Relaxed surfaces of La4Se2Br3 (P-3m1)

Miller indices refer to the conventional cell with roughly a = 4.3 Å, c = 17.6 Å. A slab's termination, or an adsorbate's site, needn't be the most stable one. Unless it was free, the lattice is the bulk crystal's, which may come from another functional.

A (0001) slab with Br beyond the crystal's formula (Br4La4Se2), relaxed in r2SCAN+rVV10:
10
Lattice="4.3028 0 0 -2.1514 3.7263 0 0 0 32.6245" pbc="T T F"
Br 0 0 7.856
La 0 2.484 9.704
Se 2.151 1.242 11.344
La 0 0 12.983
Br 0 2.484 14.822
Br 2.151 1.242 17.803
La 0 0 19.641
Se 0 2.484 21.281
La 2.151 1.242 22.92
Br 0 0 24.769
